Relaxed structures from a DFT study of interstitial H in amorphous Ga2O3

They can include metastable forms and reference structures, such as a clean host or a free molecule. Learned potentials proposed many of the starting structures, and made any amorphous part.

A periodic cell (Ga72HO108, charge +1), relaxed in HSE06:
181
Lattice="12.8044 0 0 0 12.8044 0 0 0 12.8044" pbc="T T T"
Ga 0.449 2.966 0.002
Ga 3.784 10.138 0.011
O 8.534 9.331 0.088
O 0.202 11.733 0.109
Ga 7.987 1.898 0.228
O 10.312 12.099 0.209
O 6.237 1.262 0.286
Ga 2.902 7.44 0.321
O 11.54 2.094 0.415
Ga 1.903 12.634 0.395
O 5.4 11.026 0.477
O 11.796 8.779 0.712
Ga 11.747 0.281 0.79
O 3.713 2.506 0.793
O 4.39 6.295 0.8
Ga 8.775 11.115 0.786
Ga 9.952 8.601 1.082
Ga 7.271 4.985 1.162
Ga 12.568 7.166 1.192
O 3.982 8.751 1.193
O 2.66 11.058 1.173
O 1.542 7.356 1.5
Ga 5.336 2.268 1.622
O 0.978 3.372 1.741
O 6.873 6.636 1.871
O 8.467 1.703 2.006
Ga 5.156 7.532 2.035
O 2.001 0.684 2.058
O 5.924 4.008 2.061
O 7.484 11.748 2.074
O 9.717 10.18 2.184
Ga 5.984 10.728 2.229
O 8.882 4.649 2.279
O 11.78 5.832 2.345
Ga 2.441 2.445 2.494
O 12.122 0.241 2.605
O 6.353 8.983 2.632
O 9.497 7.604 2.708
Ga 0.376 4.68 2.821
Ga 2.976 10.637 2.919
Ga 10.077 5.889 3.042
Ga 7.701 7.782 3.014
O 5.721 1.172 3.056
Ga 7.583 0.471 3.216
Ga 9.009 3.044 3.16
Ga 4.712 4.826 3.268
O 4.629 11.368 3.317
O 3.5 3.558 3.395
Ga 1.638 7.715 3.397
O 12.752 8.375 3.412
O 1.596 5.869 3.559
O 4.643 6.678 3.644
Ga 0.932 0.283 3.652
O 3.007 8.932 3.718
O 9.372 12.622 3.798
Ga 9.558 10.776 3.878
Ga 10.959 0.711 3.963
O 10.506 2.5 4.118
O 1.771 11.449 4.07
O 1.86 1.711 4.377
O 0.198 3.847 4.414
O 7.806 2.405 4.5
Ga 4.995 12.802 4.512
O 9.998 5.179 4.718
O 5.762 4.444 4.842
O 7.421 7.257 4.766
O 6.807 12.483 4.775
Ga 12.178 9.22 4.865
O 10.966 10.616 5.04
O 12.341 0.289 5.116
O 8.228 10.161 5.084
Ga 3.904 8.1 5.207
Ga 1.216 5.636 5.342
Ga 6.091 2.725 5.374
Ga 11.482 3.818 5.461
O 4.787 1.499 5.629
Ga 6.246 6.018 5.591
O 5.52 9.305 5.59
O 2.07 7.313 5.656
Ga 7.261 8.769 5.843
Ga 2.09 10.915 5.824
Ga 1.528 2.721 5.89
O 12.315 5.622 6.031
O 10.871 8.312 5.957
O 0.718 9.605 6.049
O 3.92 11.939 6.049
Ga 8.739 2.111 6.118
Ga 7.734 11.721 6.169
Ga 9.136 5.157 6.345
O 2.178 4.479 6.35
O 4.846 6.892 6.372
O 8.941 0.363 6.507
O 9.88 3.454 6.583
O 3.182 9.498 6.553
O 12.603 2.829 6.698
Ga 12.343 12.482 6.824
O 7.478 5.607 6.907
Ga 10.442 9.873 6.912
O 7.136 2.65 6.963
Ga 11.532 6.944 6.954
Ga 4.836 10.357 6.977
O 1.319 12.029 7.112
Ga 3.9 0.712 7.194
O 2.532 1.96 7.343
Ga 1.626 8.4 7.289
O 6.272 11.494 7.415
O 8.913 10.885 7.534
O 7.742 8.286 7.555
O 10.113 6.021 7.654
O 11.69 10.994 7.68
O 11.202 0.732 7.874
Ga 2.534 5.25 8.004
O 12.787 7.683 8.043
Ga 4.639 7.371 8.142
O 2.833 7.043 8.277
Ga 9.579 12.642 8.253
Ga 11.986 2.353 8.365
O 3.92 4.106 8.442
O 5.177 1.131 8.55
Ga 7.623 6.646 8.635
O 5.015 9.107 8.556
Ga 6.784 2.031 8.652
O 10.385 9.142 8.75
Ga 1.749 11.343 8.822
O 3.293 12.332 8.819
O 7.934 0.569 9.022
Ga 2.299 2.783 9.047
Ga 8.522 9.375 8.965
O 1.839 9.477 8.973
O 5.779 6.279 9.125
Ga 10.211 5.009 9.25
Ga 6.664 12.017 9.177
O 0.702 1.798 9.301
O 10.753 3.285 9.312
O 1.423 4.471 9.26
O 8.399 5.18 9.479
Ga 11.487 10.682 9.529
Ga 5.229 4.494 9.587
Ga 12.205 7.795 9.817
O 7.138 10.354 9.846
O 6.64 3.343 9.924
O 9.955 11.7 9.883
O 0.346 11.767 9.938
O 8.241 7.839 10.018
Ga 4.057 0.559 10.166
O 11.133 6.327 10.174
Ga 5.58 9.407 10.341
O 3.401 2.264 10.5
O 0.962 7.049 10.503
Ga 2.286 8.456 10.508
O 5.62 12.498 10.647
Ga 0.271 0.661 10.683
O 11.299 0.97 10.831
O 12.061 9.42 10.776
Ga 0.792 5.208 10.986
O 3.955 10.005 10.99
Ga 7.878 4.418 11.119
O 4.705 4.711 11.334
H 3.232 11.534 11.259
Ga 10.779 2.722 11.394
O 12.386 3.754 11.368
O 3.466 7.262 11.358
Ga 9.687 12.791 11.372
O 9.072 1.735 11.604
O 9.767 4.372 11.559
O 6.059 8.186 11.634
O 3.057 12.433 11.617
Ga 5.194 6.473 11.889
Ga 7.947 7.774 11.857
Ga 3.498 3.452 12.02
Ga 10.723 5.888 11.965
O 7.11 5.952 12.063
O 1.138 1.293 12.209
O 1.907 4.286 12.171
O 1.773 9.198 12.181
O 8.01 12.088 12.155
Ga 0.081 9.918 12.425
Ga 6.234 12.37 12.372
O 12.42 6.027 12.579
O 7.487 3.619 12.755
O 9.57 7.06 12.752

A periodic cell (Ga72HO108, charge +1), relaxed in r2SCAN:
181
Lattice="12.8044 0 0 0 12.8044 0 0 0 12.8044" pbc="T T T"
O 8.502 9.335 0.085
O 0.114 11.783 0.118
Ga 8.013 1.906 0.228
O 10.295 12.093 0.193
O 6.254 1.288 0.297
O 11.523 2.125 0.413
Ga 3.007 7.366 0.376
O 5.41 11.07 0.492
Ga 1.865 12.602 0.485
O 11.746 8.797 0.729
Ga 11.691 0.32 0.81
O 3.716 2.501 0.836
O 4.454 6.255 0.846
Ga 8.749 11.128 0.779
O 4.042 8.797 1.036
Ga 9.903 8.593 1.091
Ga 7.285 5.018 1.152
Ga 12.566 7.205 1.228
O 2.498 10.92 1.24
O 1.549 7.539 1.414
Ga 5.363 2.291 1.625
O 0.972 3.335 1.747
O 6.901 6.689 1.845
O 8.517 1.704 1.998
Ga 5.186 7.62 2.003
O 2.022 0.676 2.114
O 5.936 4.038 2.051
O 7.48 11.787 2.076
O 9.706 10.195 2.166
Ga 5.976 10.77 2.245
O 8.889 4.675 2.283
O 11.773 5.843 2.345
Ga 2.466 2.455 2.522
O 12.122 0.26 2.614
O 9.511 7.632 2.738
O 6.365 9.027 2.658
Ga 0.37 4.676 2.784
Ga 2.954 10.628 2.947
Ga 7.707 7.805 3.034
O 5.732 1.238 3.096
Ga 9.045 3.061 3.145
Ga 10.078 5.909 3.066
Ga 7.596 0.506 3.232
Ga 4.717 4.869 3.239
O 4.602 11.405 3.318
O 3.456 3.644 3.419
Ga 1.647 7.742 3.361
O 12.738 8.359 3.362
O 1.601 5.898 3.478
O 4.654 6.731 3.621
Ga 0.938 0.291 3.688
O 3.035 8.915 3.69
O 9.375 12.627 3.808
Ga 9.557 10.778 3.864
Ga 10.961 0.718 3.978
O 10.542 2.521 4.117
O 1.756 11.447 4.105
O 1.895 1.711 4.413
O 0.239 3.886 4.408
Ga 4.977 0.007 4.536
O 7.836 2.388 4.47
O 10.022 5.184 4.735
O 5.788 4.44 4.801
O 7.45 7.226 4.771
Ga 12.175 9.203 4.832
O 6.797 12.482 4.762
O 10.976 10.614 5.017
O 12.347 0.304 5.131
O 8.227 10.142 5.052
Ga 3.938 8.025 5.151
Ga 6.093 2.704 5.32
Ga 1.244 5.587 5.289
Ga 11.527 3.819 5.475
O 5.513 9.243 5.53
O 4.764 1.509 5.639
Ga 6.287 5.98 5.607
O 2.09 7.269 5.634
Ga 7.263 8.756 5.831
Ga 2.095 10.899 5.841
Ga 1.598 2.689 5.948
O 10.877 8.285 5.92
O 0.72 9.571 6.016
Ga 8.759 2.127 6.104
O 12.358 5.607 6.056
Ga 7.737 11.711 6.144
O 3.918 11.921 6.091
O 2.223 4.462 6.348
Ga 9.161 5.149 6.363
O 4.846 6.814 6.363
O 8.934 0.375 6.494
O 3.184 9.458 6.519
O 9.922 3.448 6.599
O 12.648 2.811 6.709
Ga 12.341 12.473 6.832
O 7.153 2.698 6.923
O 7.503 5.596 6.937
Ga 11.553 6.941 6.95
Ga 10.439 9.855 6.878
Ga 4.846 10.29 6.934
O 1.325 12.026 7.122
Ga 3.947 0.677 7.26
Ga 1.637 8.371 7.252
O 2.579 1.926 7.399
O 6.298 11.386 7.351
O 7.732 8.295 7.547
O 8.928 10.896 7.495
O 10.134 6.027 7.67
O 11.718 10.956 7.656
O 11.2 0.718 7.886
Ga 2.551 5.205 8.022
Ga 4.662 7.322 8.121
O 12.8 7.674 8.054
Ga 9.545 12.65 8.25
O 2.847 7.012 8.319
O 5.375 0.927 8.445
Ga 12.005 2.334 8.376
O 3.93 4.042 8.491
O 5.027 9.06 8.511
Ga 6.837 2.035 8.61
Ga 7.652 6.667 8.646
O 10.345 9.128 8.692
Ga 1.73 11.316 8.82
Ga 8.478 9.448 8.94
O 1.831 9.454 8.919
O 3.24 12.356 8.929
O 7.947 0.562 9.045
Ga 2.334 2.721 9.115
O 5.799 6.256 9.141
Ga 6.489 12.131 9.099
O 0.71 1.758 9.327
O 10.767 3.275 9.32
O 1.448 4.442 9.298
Ga 10.242 5.011 9.263
O 8.43 5.203 9.502
Ga 11.435 10.65 9.487
Ga 5.265 4.467 9.599
Ga 12.225 7.803 9.833
O 7.073 10.435 9.8
O 6.68 3.32 9.912
O 9.928 11.679 9.868
O 8.239 7.891 10.007
O 0.333 11.706 9.977
O 11.181 6.315 10.194
Ga 5.596 9.387 10.303
Ga 2.42 8.41 10.41
Ga 3.796 0.288 10.527
O 3.415 2.134 10.567
O 0.987 7.106 10.557
Ga 0.253 0.616 10.71
O 5.526 12.476 10.694
O 11.288 0.959 10.827
O 11.864 9.4 10.797
O 3.909 9.78 10.934
Ga 0.825 5.229 11.01
Ga 7.906 4.401 11.121
Ga 9.658 12.792 11.341
Ga 10.791 2.725 11.388
O 12.406 3.77 11.374
O 4.738 4.663 11.355
O 3.417 7.146 11.398
H 1.804 10.44 11.483
O 9.068 1.751 11.579
O 9.792 4.375 11.573
O 6.065 8.157 11.607
Ga 7.947 7.775 11.844
Ga 5.218 6.445 11.882
O 1.568 9.567 11.852
O 3.065 12.151 11.936
Ga 3.518 3.404 12.031
Ga 10.753 5.887 11.99
O 7.129 5.942 12.06
O 8.004 12.097 12.137
O 1.152 1.272 12.214
O 1.938 4.277 12.188
Ga 12.607 10.018 12.42
Ga 6.24 12.403 12.366
O 12.453 6.046 12.613
Ga 3.766 10.381 12.72
Ga 0.47 2.954 12.797
O 7.509 3.626 12.767
O 9.569 7.054 12.757

A periodic cell (Ga72HO108, charge +1), relaxed in HSE06:
181
Lattice="12.8044 0 0 0 12.8044 0 0 0 12.8044" pbc="T T T"
O 8.508 9.327 0.081
O 0.11 11.767 0.135
Ga 8.019 1.921 0.241
O 10.292 12.095 0.2
O 6.27 1.292 0.301
O 11.534 2.112 0.412
Ga 3.014 7.383 0.38
O 5.417 11.089 0.498
Ga 1.859 12.592 0.485
O 11.746 8.79 0.72
Ga 11.692 0.312 0.817
O 3.726 2.497 0.825
O 4.456 6.269 0.84
Ga 8.753 11.117 0.776
O 4.05 8.802 1.045
Ga 9.903 8.585 1.084
Ga 7.286 5.011 1.164
Ga 12.57 7.199 1.207
O 2.517 10.925 1.248
O 1.55 7.518 1.415
Ga 5.361 2.284 1.629
O 0.977 3.353 1.739
O 6.895 6.677 1.852
O 8.509 1.708 2.011
Ga 5.186 7.615 2.009
O 2.007 0.682 2.108
O 5.937 4.031 2.053
O 7.488 11.774 2.076
O 9.696 10.18 2.168
Ga 5.98 10.765 2.245
O 8.891 4.667 2.297
O 11.779 5.848 2.332
Ga 2.454 2.456 2.515
O 12.119 0.265 2.62
O 6.374 9.02 2.643
O 9.502 7.613 2.719
Ga 0.371 4.683 2.786
Ga 7.707 7.795 3.028
Ga 2.962 10.629 2.955
O 5.736 1.212 3.079
Ga 10.087 5.903 3.059
Ga 7.595 0.493 3.223
Ga 9.037 3.056 3.162
Ga 4.721 4.862 3.243
O 4.612 11.396 3.325
O 3.474 3.626 3.396
Ga 1.64 7.743 3.355
O 12.743 8.371 3.371
O 1.591 5.904 3.492
O 4.648 6.721 3.612
Ga 0.935 0.291 3.689
O 3.027 8.91 3.69
O 9.377 12.624 3.809
Ga 9.554 10.776 3.862
Ga 10.96 0.717 3.984
O 10.531 2.514 4.125
O 1.774 11.459 4.112
O 1.867 1.727 4.405
O 0.222 3.902 4.405
Ga 4.991 0.006 4.533
O 7.826 2.406 4.486
O 10.036 5.197 4.734
O 5.781 4.446 4.812
O 7.441 7.238 4.765
Ga 12.176 9.203 4.844
O 6.806 12.485 4.761
O 10.964 10.598 5.016
O 12.341 0.282 5.131
O 8.223 10.149 5.056
Ga 3.926 8.031 5.156
Ga 6.093 2.718 5.345
Ga 1.239 5.595 5.298
Ga 11.524 3.826 5.478
O 5.507 9.245 5.532
O 4.777 1.506 5.633
Ga 6.288 5.988 5.604
O 2.092 7.271 5.646
Ga 7.256 8.764 5.823
Ga 2.094 10.9 5.847
O 10.889 8.288 5.938
Ga 1.592 2.689 5.95
O 0.725 9.572 6.018
Ga 8.75 2.137 6.111
O 12.362 5.611 6.071
Ga 7.737 11.719 6.147
O 3.923 11.926 6.097
O 2.209 4.46 6.351
Ga 9.174 5.161 6.359
O 4.852 6.828 6.353
O 8.922 0.39 6.503
O 3.184 9.464 6.518
O 9.915 3.457 6.587
O 12.643 2.81 6.703
Ga 12.34 12.466 6.835
O 7.149 2.704 6.939
O 7.517 5.61 6.92
Ga 10.433 9.86 6.88
Ga 4.847 10.294 6.932
Ga 11.559 6.944 6.962
O 1.319 12.014 7.13
Ga 3.95 0.679 7.256
Ga 1.64 8.374 7.256
O 2.583 1.927 7.395
O 6.297 11.387 7.35
O 7.721 8.3 7.537
O 8.927 10.909 7.49
O 10.143 6.022 7.67
O 11.711 10.955 7.656
O 11.198 0.715 7.88
Ga 2.553 5.196 8.023
Ga 4.657 7.325 8.11
O 12.799 7.688 8.063
O 2.852 6.999 8.306
Ga 9.541 12.654 8.251
O 5.377 0.923 8.44
Ga 12.002 2.331 8.368
O 3.93 4.04 8.495
O 5.018 9.059 8.512
Ga 6.831 2.035 8.621
Ga 7.647 6.67 8.637
O 10.321 9.148 8.692
Ga 1.725 11.313 8.829
Ga 8.46 9.449 8.927
O 1.849 9.451 8.927
O 3.228 12.358 8.937
O 7.94 0.564 9.044
Ga 2.334 2.713 9.115
O 5.797 6.253 9.115
Ga 6.487 12.134 9.097
O 0.706 1.759 9.32
O 10.78 3.284 9.313
O 1.458 4.432 9.299
Ga 10.239 5.011 9.263
O 8.43 5.214 9.499
Ga 11.419 10.645 9.482
Ga 5.264 4.477 9.594
Ga 12.247 7.791 9.843
O 7.059 10.434 9.788
O 6.681 3.336 9.906
O 9.934 11.696 9.868
O 8.223 7.896 9.995
O 0.324 11.709 9.971
O 11.179 6.319 10.186
Ga 5.593 9.382 10.298
Ga 2.42 8.417 10.424
Ga 3.791 0.279 10.532
O 3.412 2.125 10.565
O 1.001 7.089 10.555
Ga 0.245 0.617 10.699
O 5.526 12.489 10.697
O 11.285 0.964 10.83
O 11.88 9.397 10.782
Ga 0.831 5.212 11.008
O 3.917 9.776 10.953
Ga 7.906 4.415 11.12
O 4.731 4.671 11.346
Ga 10.795 2.723 11.391
O 12.403 3.768 11.385
O 3.42 7.161 11.407
Ga 9.661 12.791 11.351
H 1.827 10.435 11.522
O 9.077 1.745 11.604
O 9.794 4.376 11.554
O 6.068 8.148 11.591
Ga 7.948 7.774 11.832
Ga 5.217 6.448 11.887
O 1.566 9.561 11.86
O 3.053 12.139 11.933
Ga 3.524 3.398 12.024
Ga 10.752 5.887 11.976
O 7.126 5.944 12.059
O 8.008 12.083 12.136
O 1.141 1.256 12.209
O 1.938 4.253 12.175
Ga 12.607 10.013 12.413
Ga 6.253 12.412 12.363
O 12.448 6.051 12.595
O 9.571 7.056 12.737
Ga 3.785 10.39 12.731
Ga 0.471 2.94 12.796
O 7.528 3.638 12.769

A periodic cell (Ga72HO108, charge +1), relaxed in r2SCAN:
181
Lattice="12.8044 0 0 0 12.8044 0 0 0 12.8044" pbc="T T T"
O 0.131 11.802 0.05
O 8.523 9.342 0.071
Ga 7.99 1.9 0.215
O 10.259 12.138 0.207
O 6.229 1.299 0.279
O 11.525 2.122 0.404
Ga 2.959 7.518 0.41
O 5.32 11.074 0.449
Ga 1.856 12.649 0.487
O 11.796 8.835 0.712
Ga 11.691 0.308 0.798
O 3.705 2.517 0.837
Ga 8.736 11.134 0.772
O 4.419 6.317 0.886
Ga 9.954 8.622 1.062
O 4.037 8.881 1.114
Ga 7.291 5.027 1.155
Ga 12.592 7.239 1.229
O 2.433 10.985 1.275
O 1.564 7.433 1.537
Ga 5.351 2.299 1.623
O 0.967 3.349 1.742
O 6.904 6.696 1.85
O 8.493 1.696 1.988
O 5.932 4.049 2.037
Ga 5.187 7.649 2.004
O 7.438 11.775 2.043
O 2.005 0.718 2.121
O 9.706 10.204 2.159
Ga 5.919 10.756 2.175
O 8.882 4.679 2.301
O 11.752 5.837 2.282
Ga 2.46 2.483 2.519
O 12.119 0.253 2.602
O 9.531 7.644 2.715
O 6.377 9.041 2.651
Ga 0.33 4.68 2.766
Ga 2.944 10.61 2.941
Ga 7.73 7.827 3.008
O 5.724 1.221 3.072
Ga 9.017 3.052 3.135
Ga 10.082 5.919 3.059
Ga 7.579 0.48 3.205
Ga 4.716 4.886 3.223
O 4.592 11.392 3.315
O 3.511 3.606 3.428
O 12.717 8.294 3.399
O 1.603 5.817 3.492
Ga 1.639 7.68 3.455
O 4.672 6.748 3.633
Ga 0.936 0.299 3.682
O 3.009 8.917 3.717
O 9.36 12.619 3.791
Ga 9.56 10.775 3.859
Ga 10.945 0.715 3.953
O 10.499 2.506 4.128
O 1.757 11.46 4.107
O 1.876 1.72 4.429
O 0.169 3.887 4.392
Ga 4.979 0.012 4.499
O 7.813 2.398 4.466
O 10.06 5.222 4.745
O 5.789 4.455 4.794
O 7.469 7.246 4.755
Ga 12.149 9.199 4.824
O 6.795 12.486 4.757
O 10.974 10.618 5.025
O 12.324 0.305 5.115
Ga 4.001 8.024 5.091
O 8.238 10.152 5.06
Ga 6.085 2.72 5.322
Ga 1.222 5.497 5.274
Ga 11.505 3.802 5.493
O 2.083 7.225 5.533
O 5.524 9.26 5.505
O 4.764 1.506 5.622
Ga 6.309 5.992 5.586
Ga 7.276 8.764 5.822
Ga 2.089 10.897 5.832
O 10.865 8.287 5.94
Ga 1.598 2.643 5.985
O 0.724 9.559 5.987
Ga 8.753 2.132 6.086
O 12.387 5.581 6.139
Ga 7.746 11.722 6.136
O 3.917 11.916 6.098
O 2.23 4.418 6.341
O 4.876 6.844 6.342
Ga 9.175 5.175 6.359
O 8.935 0.382 6.494
O 3.172 9.446 6.512
O 9.909 3.46 6.597
O 12.644 2.786 6.718
Ga 12.301 12.461 6.805
O 7.153 2.709 6.921
O 7.515 5.617 6.927
Ga 10.445 9.851 6.906
Ga 4.854 10.319 6.883
Ga 11.567 6.947 6.962
Ga 1.643 8.274 7.095
O 1.304 12.047 7.092
Ga 3.982 0.695 7.247
O 6.312 11.382 7.344
O 2.594 1.913 7.424
O 8.939 10.899 7.505
O 7.699 8.317 7.555
O 10.139 6.045 7.679
O 11.739 10.938 7.668
O 11.194 0.707 7.888
Ga 2.542 5.186 8.007
O 0.019 7.774 8.02
Ga 4.646 7.33 8.098
O 2.82 7.008 8.188
Ga 9.543 12.65 8.26
O 5.404 0.933 8.425
Ga 12.006 2.318 8.393
O 3.936 4.059 8.498
O 4.902 9.099 8.523
Ga 6.854 2.053 8.615
Ga 7.643 6.675 8.643
O 10.348 9.134 8.738
H 3.059 9.574 8.763
Ga 1.694 11.498 8.824
O 2.087 9.563 8.943
O 3.264 12.393 8.93
Ga 8.473 9.453 8.952
O 7.955 0.566 9.051
Ga 2.332 2.719 9.133
O 5.785 6.279 9.121
Ga 6.49 12.139 9.094
O 0.715 1.739 9.341
O 10.768 3.278 9.316
O 1.443 4.429 9.287
Ga 10.239 5.013 9.267
O 8.424 5.213 9.498
Ga 11.438 10.646 9.514
Ga 5.263 4.491 9.614
Ga 12.258 7.79 9.816
O 7.053 10.429 9.787
O 6.679 3.337 9.914
O 9.93 11.672 9.885
O 8.225 7.895 10.009
O 0.306 11.742 9.958
O 11.201 6.322 10.172
Ga 5.594 9.388 10.33
O 1.044 7.078 10.442
Ga 3.812 0.316 10.546
O 3.435 2.156 10.566
Ga 2.39 8.438 10.636
O 5.534 12.496 10.68
Ga 0.234 0.624 10.754
O 11.27 0.975 10.815
O 12.088 9.412 10.751
O 3.907 9.788 10.918
Ga 0.841 5.24 11.007
Ga 7.907 4.417 11.127
Ga 9.639 -0.001 11.345
Ga 10.781 2.737 11.395
O 12.387 3.807 11.389
O 4.757 4.669 11.379
O 3.432 7.121 11.451
O 9.055 1.767 11.57
O 9.8 4.403 11.556
O 6.067 8.16 11.628
Ga 5.194 6.456 11.943
Ga 7.952 7.776 11.853
Ga 3.525 3.418 12.036
Ga 10.789 5.901 11.981
O 3.077 12.215 11.957
O 7.13 5.951 12.074
O 7.978 12.104 12.13
O 1.159 1.312 12.212
O 1.935 4.266 12.171
O 1.753 9.258 12.19
Ga 0.064 9.972 12.421
Ga 6.207 12.395 12.372
O 12.498 6.121 12.565
O 9.601 7.074 12.737
Ga 3.59 10.407 12.675
Ga 0.466 2.976 12.795
O 7.53 3.635 12.773

A periodic cell (Ga72HO108, charge +1), relaxed in HSE06:
181
Lattice="12.8044 0 0 0 12.8044 0 0 0 12.8044" pbc="T T T"
O 8.528 9.332 0.072
O 0.132 11.783 0.074
Ga 7.997 1.916 0.23
O 10.262 12.134 0.213
O 6.248 1.3 0.289
O 11.537 2.107 0.401
Ga 2.963 7.537 0.416
O 5.336 11.086 0.454
Ga 1.854 12.639 0.485
O 11.792 8.821 0.705
Ga 11.697 0.298 0.804
O 3.717 2.516 0.827
Ga 8.742 11.121 0.771
O 4.42 6.331 0.883
Ga 9.952 8.611 1.06
O 4.047 8.887 1.12
Ga 7.291 5.021 1.166
Ga 12.598 7.229 1.206
O 2.457 10.99 1.282
O 1.563 7.422 1.535
Ga 5.35 2.294 1.627
O 0.97 3.361 1.732
O 6.895 6.682 1.86
O 8.488 1.702 2.003
O 5.934 4.042 2.042
Ga 5.186 7.645 2.01
O 7.449 11.761 2.046
O 1.992 0.723 2.114
O 9.698 10.189 2.164
Ga 5.925 10.75 2.175
O 8.884 4.67 2.311
O 11.757 5.84 2.27
Ga 2.451 2.484 2.509
O 12.117 0.257 2.609
O 6.384 9.033 2.641
O 9.519 7.625 2.699
Ga 0.331 4.684 2.761
Ga 7.725 7.814 3.006
Ga 2.953 10.613 2.95
O 5.73 1.201 3.06
Ga 10.09 5.911 3.05
Ga 7.581 0.468 3.196
Ga 9.012 3.048 3.154
Ga 4.721 4.878 3.23
O 4.604 11.386 3.321
O 3.523 3.592 3.403
O 12.72 8.306 3.41
O 1.592 5.823 3.495
Ga 1.63 7.683 3.451
O 4.666 6.741 3.628
Ga 0.934 0.298 3.682
O 3.004 8.914 3.714
O 9.364 12.616 3.793
Ga 9.553 10.773 3.859
Ga 10.946 0.712 3.961
O 10.494 2.499 4.136
O 1.775 11.47 4.117
O 1.85 1.735 4.419
O 0.154 3.903 4.385
Ga 4.996 0.014 4.495
O 7.806 2.418 4.484
O 10.063 5.226 4.739
O 5.78 4.459 4.808
O 7.456 7.256 4.753
Ga 12.146 9.197 4.835
O 6.805 12.492 4.756
O 10.96 10.601 5.025
O 12.321 0.282 5.117
Ga 3.994 8.022 5.087
O 8.231 10.159 5.065
Ga 6.087 2.73 5.344
Ga 1.212 5.501 5.273
Ga 11.501 3.804 5.489
O 2.083 7.226 5.529
O 5.513 9.259 5.511
O 4.776 1.502 5.618
Ga 6.31 5.997 5.589
Ga 7.266 8.773 5.818
Ga 2.084 10.896 5.839
Ga 1.592 2.644 5.985
O 10.875 8.291 5.959
O 0.724 9.557 5.991
Ga 8.744 2.14 6.096
O 12.385 5.589 6.137
Ga 7.745 11.729 6.141
O 3.919 11.918 6.109
O 2.214 4.417 6.339
O 4.88 6.855 6.335
Ga 9.187 5.184 6.355
O 8.923 0.394 6.504
O 3.166 9.448 6.516
O 9.904 3.467 6.585
O 12.638 2.787 6.708
Ga 12.304 12.459 6.814
O 7.149 2.712 6.936
O 7.529 5.629 6.915
Ga 10.438 9.858 6.908
Ga 4.848 10.323 6.881
Ga 11.573 6.949 6.972
Ga 1.646 8.268 7.088
O 1.3 12.031 7.106
Ga 3.984 0.696 7.245
O 6.309 11.381 7.343
O 2.597 1.916 7.418
O 7.687 8.32 7.548
O 8.935 10.91 7.502
O 10.149 6.039 7.677
O 11.729 10.942 7.67
O 11.192 0.708 7.883
Ga 2.544 5.177 8.003
O 0.026 7.774 8.026
Ga 4.638 7.335 8.088
O 2.82 6.996 8.167
Ga 9.54 12.654 8.262
O 5.405 0.931 8.421
Ga 12 2.321 8.382
O 3.939 4.062 8.497
O 4.883 9.1 8.527
Ga 6.848 2.052 8.626
Ga 7.637 6.679 8.638
O 10.325 9.154 8.736
H 3.067 9.564 8.771
Ga 1.698 11.489 8.836
Ga 8.456 9.455 8.94
O 3.252 12.406 8.943
O 7.949 0.569 9.049
O 2.101 9.564 8.961
Ga 2.331 2.711 9.131
O 5.781 6.28 9.098
Ga 6.489 12.142 9.092
O 0.708 1.743 9.329
O 10.777 3.288 9.309
O 1.453 4.421 9.287
Ga 10.237 5.015 9.268
O 8.426 5.228 9.5
Ga 11.426 10.64 9.511
Ga 5.262 4.502 9.609
Ga 12.286 7.779 9.825
O 7.037 10.427 9.775
O 6.681 3.355 9.905
O 9.938 11.689 9.885
O 8.212 7.901 9.999
O 0.305 11.743 9.958
O 11.204 6.327 10.163
Ga 5.587 9.384 10.328
O 1.062 7.064 10.446
Ga 3.813 0.317 10.553
O 3.431 2.155 10.563
Ga 0.225 0.63 10.735
Ga 2.394 8.448 10.653
O 12.098 9.408 10.739
O 5.54 12.513 10.682
O 11.266 0.98 10.815
O 3.911 9.792 10.935
Ga 0.846 5.224 11.006
Ga 7.907 4.434 11.128
Ga 10.784 2.735 11.398
O 12.386 3.8 11.394
O 4.75 4.68 11.369
Ga 9.643 12.802 11.356
O 9.802 4.403 11.54
O 3.438 7.138 11.462
O 9.064 1.76 11.596
O 6.069 8.153 11.611
Ga 7.952 7.776 11.841
Ga 5.192 6.461 11.949
Ga 3.53 3.417 12.03
Ga 10.786 5.904 11.965
O 3.089 12.221 11.969
O 7.127 5.955 12.077
O 7.986 12.086 12.13
O 1.147 1.292 12.203
O 1.934 4.245 12.16
O 1.744 9.249 12.202
Ga 0.059 9.965 12.42
Ga 6.222 12.402 12.369
O 12.492 6.117 12.549
O 9.602 7.074 12.719
Ga 3.613 10.422 12.686
Ga 0.467 2.959 12.791
O 7.544 3.647 12.773
